Relaxed surfaces of Cu3Ta7O19 (P63/m)

Miller indices refer to the conventional cell with roughly a = 6.2 Å, c = 20.2 Å. A slab's termination, or an adsorbate's site, needn't be the most stable one. Unless it was free, the lattice is the bulk crystal's, which may come from another functional.

A (10-10) slab (12 Cu, 76 O and 28 Ta atoms), relaxed in r2SCAN with the first 36 atoms held:
116
Lattice="6.2292 0 0 0 20.2127 0 0 0 25.6893" pbc="T T F"
O 4.069 11.245 11.487
O 4.069 19.075 11.487
O 2.431 1.138 11.643
O 2.431 8.968 11.643
O 4.476 15.16 11.696
Ta 4.251 13.271 11.798
Ta 4.251 17.048 11.798
O 4.688 3.119 11.95
O 4.688 6.987 11.95
O 0 12.888 11.946
O 0 17.431 11.946
Ta 2.254 3.165 11.957
Ta 2.254 6.941 11.957
O 2.454 5.053 12.1
O 2.34 13.226 12.411
O 2.34 17.094 12.411
Cu 1.557 0 12.845
Cu 4.672 0 12.845
Cu 1.557 10.106 12.845
Cu 4.672 10.106 12.845
O 0.774 3.119 13.278
O 0.774 6.987 13.278
O 0.661 15.16 13.589
O 3.115 2.782 13.744
O 3.115 7.325 13.744
O 4.656 13.226 13.74
Ta 0.861 13.271 13.733
Ta 0.861 17.048 13.733
O 4.656 17.094 13.74
Ta 5.093 3.165 13.892
Ta 5.093 6.941 13.892
O 4.868 5.053 13.993
O 0.683 11.245 14.046
O 0.683 19.075 14.046
O 5.275 1.138 14.202
O 5.275 8.968 14.202
O 4.12 18.222 7.346
O 4.026 14.928 7.655
Cu 0.441 0.778 7.955
O 3.82 2.996 8.01
O 0.171 2.689 8.12
O 3.785 7.047 8.053
O 0.123 7.193 8.157
Cu 4.572 19.76 8.186
O 1.821 5.001 8.334
O 1.716 13.21 8.283
Ta 3.699 16.713 8.316
O 1.786 16.765 8.281
Ta 3.581 13.198 8.469
Ta 2.051 3.193 8.65
O 3.727 11.302 8.578
Ta 1.978 6.942 8.722
O 2.218 0.958 8.796
O 2.159 8.933 8.933
O 5.47 16.946 9.474
O 5.234 4.981 9.603
Ta 5.097 6.984 9.614
O 5.4 13.212 9.561
O 4.703 0.821 9.685
Ta 5.132 3.178 9.666
O 4.788 8.963 9.936
Ta 3.153 10.07 10.011
Cu 6.155 19.949 10.143
O 3.181 3.245 10.212
O 3.157 6.608 10.227
Ta 0.971 13.178 10.209
O 3.043 13.582 10.196
Ta 1.03 16.894 10.183
O 3.122 16.907 10.153
O 1.481 18.92 10.174
Ta 2.92 0.003 10.272
Cu 0.047 10.059 10.257
O 1.488 11.273 10.303
O 0.823 3.056 10.461
O 0.806 6.964 10.486
O 1.029 15.078 10.561
O 2.086 4.972 15.128
O 2.291 13.163 15.228
O 2.309 17.071 15.203
O 1.627 1.167 15.387
Ta 0.194 10.109 15.417
Cu 3.068 20.166 15.433
Ta 2.143 3.072 15.48
O 0.071 3.476 15.493
Ta 2.084 6.788 15.507
O 6.222 6.801 15.537
O 1.633 8.813 15.515
Cu 3.189 9.843 15.546
O 6.162 13.351 15.478
O 6.187 16.715 15.462
Ta 6.191 20.177 15.679
O 4.556 19.07 15.753
O 4.641 10.927 16.004
Ta 4.212 13.285 16.023
O 3.944 3.106 16.128
O 4.11 15.087 16.086
Ta 4.247 17.09 16.075
O 3.874 6.839 16.216
O 0.955 19.039 16.757
O 0.897 11.065 16.894
Ta 1.063 13.3 17.039
Ta 1.137 17.048 16.967
O 5.617 1.196 17.111
Ta 5.763 3.092 17.221
O 1.399 3.103 17.407
Ta 5.645 6.606 17.373
O 1.329 6.659 17.408
O 1.294 15.107 17.355
Cu 4.772 9.654 17.504
O 2.991 17.299 17.532
O 2.944 12.795 17.569
O 5.558 17.153 17.637
Cu 2.674 10.885 17.734
O 5.524 13.102 17.679
O 5.318 4.822 18.035
O 5.224 8.116 18.344

A (10-12) slab (18 Cu, 114 O and 42 Ta atoms), relaxed in r2SCAN with the first 92 atoms held:
174
Lattice="6.2292 0 0 0 22.9121 0 0 0 31.2361" pbc="T T F"
O 4.868 0.106 11.872
O 5.462 9.344 11.921
O 0.774 2.149 12.152
Ta 1.997 20.698 12.209
O 3.115 9.269 12.404
O 0 20.725 12.404
Ta 1.117 9.093 12.49
Ta 3.976 13.351 12.532
O 4.069 6.749 12.577
O 1.541 13.388 12.559
Ta 5.093 1.82 12.672
O 3.115 2.228 12.722
O 5.546 18.131 12.715
O 3.881 20.366 12.735
O 2.022 22.48 12.882
Cu 1.557 5.105 13.238
Cu 4.672 5.105 13.238
Cu 1.557 16.561 13.238
Cu 4.672 16.561 13.238
O 1.093 10.643 13.595
O 5.462 12.757 13.742
O 0 7.982 13.755
Ta 4.251 8.39 13.805
O 3.798 14.991 13.762
O 5.275 3.462 13.9
O 1.573 19.734 13.918
Ta 5.368 19.772 13.945
Ta 1.997 1.118 13.987
O 0 0.941 14.073
O 3.115 12.397 14.073
O 2.34 8.061 14.325
Ta 1.117 12.424 14.268
O 3.881 0.866 14.556
O 4.476 10.104 14.605
O 0.683 5.544 14.834
O 1.637 2.904 14.944
O 2.161 16.926 14.972
O 5.569 21.37 14.961
O 3.889 19.109 15.09
O 1.477 14.213 15.22
O 0 18.592 15.342
O 4.656 7.435 15.497
Ta 0.861 7.479 15.512
Ta 0 3.835 15.618
Cu 3.115 3.835 15.618
Ta 4.251 11.722 15.583
Cu 0 15.291 15.618
Ta 3.115 15.291 15.618
O 1.573 0.235 15.739
Ta 5.368 0.191 15.724
Ta 1.978 18.86 15.653
O 0 11.99 15.895
O 4.752 16.369 16.016
O 2.34 11.473 16.146
O 4.592 4.766 16.292
O 0.661 9.213 16.275
O 4.069 13.656 16.264
O 5.546 2.126 16.402
O 1.754 20.478 16.631
O 2.348 6.804 16.68
O 3.889 22.521 16.911
Ta 5.112 18.158 16.968
Ta 4.232 6.552 17.249
O 0 6.729 17.163
O 3.115 18.185 17.163
O 0.954 4.208 17.336
Ta 0.861 10.811 17.291
O 4.656 10.848 17.318
Ta 1.978 22.192 17.431
O 2.431 15.591 17.474
O 0.767 17.825 17.494
O 0 22.6 17.481
O 5.136 19.939 17.641
Cu 1.557 2.565 17.998
Cu 4.672 2.565 17.998
Cu 1.557 14.021 17.998
Cu 4.672 14.021 17.998
O 4.207 8.102 18.354
O 3.115 5.442 18.514
O 2.348 10.216 18.501
O 0.683 12.451 18.521
Ta 1.136 5.85 18.564
O 2.161 0.921 18.659
Ta 2.254 17.231 18.704
O 4.688 17.194 18.677
Ta 5.112 21.49 18.746
O 0 9.857 18.832
O 3.115 21.313 18.832
Ta 4.232 9.884 19.027
O 5.455 5.521 19.084
O 0.767 21.238 19.315
O 1.361 7.564 19.364
O 3.338 22.855 7.377
O 0.501 22.654 7.637
Ta 5.013 0.541 7.876
O 5.143 2.448 7.913
O 2.313 20.451 8.137
Cu 1.535 18.83 8.489
Cu 3.82 19.607 8.906
Ta 1.962 22.158 8.872
O 2.784 10.486 9.043
O 0.587 17.384 9.016
O 3.048 3.718 9.277
Ta 4.965 3.642 9.418
O 5.61 10.342 9.359
Ta 1.108 11.168 9.507
O 1.029 13.025 9.529
O 4.839 22.848 9.516
O 2.201 1.103 9.853
O 0.557 3.518 9.96
O 4.77 5.583 9.955
O 3.708 8.099 10.108
O 5.229 19.571 10.13
O 0.655 21.683 10.186
O 4.438 16.941 10.47
Ta 4.115 10.004 10.586
O 3.086 21.375 10.559
Cu 0.042 6.435 10.669
Ta 6.042 17.793 10.652
Ta 2.184 2.699 10.795
Cu 2.932 17.902 10.812
O 4.514 2.642 10.913
Ta 3.234 6.452 10.938
O 3.045 14.328 11.036
Ta 1.131 14.36 11.024
Ta 5.051 21.368 10.963
O 1.312 10.588 11.176
O 1.539 19.044 11.226
O 1.468 7.411 11.301
O 3.93 11.667 11.431
O 5.533 13.971 11.537
O 0.942 16.21 11.48
O 2.392 4.793 11.593
O 3.8 2.928 19.651
O 0.682 16.571 19.719
O 2.552 18.804 19.659
O 4.721 0.297 19.784
O 5.248 14.32 19.93
O 4.501 11.617 20.079
O 3.188 16.116 20.147
O 1.637 4.884 20.225
Ta 4.027 4.707 20.323
Ta 1.046 9.191 20.346
Ta 0.127 12.672 20.307
Ta 5.083 16.355 20.29
O 4.657 20.449 20.371
Cu 3.057 12.721 20.546
Ta 2.265 20.433 20.528
Ta 3.1 1.102 20.591
Cu 6.177 1.113 20.696
O 5.324 8.963 20.869
O 2.946 9.288 20.93
O 0.772 10.981 21.042
O 1.488 13.547 21.127
O 2.271 22.395 21.247
O 1.392 2.168 21.325
O 5.611 4.244 21.328
O 3.915 6.568 21.323
O 0.711 19.744 21.417
O 1.024 7.61 21.647
O 5.091 17.67 21.708
Ta 1.224 4.015 21.821
O 3.114 4.179 22.011
Ta 5.073 19.634 21.989
Ta 4.055 8.148 22.123
O 4.025 1.35 22.157
O 3.182 19.887 22.218
Cu 0.792 21.934 22.361
Cu 4.773 22.718 22.814
O 5.514 21.073 23.239
O 0.983 5.341 23.353
Ta 0.98 7.203 23.353
O 5.476 7.989 23.522
O 2.669 8.05 23.604
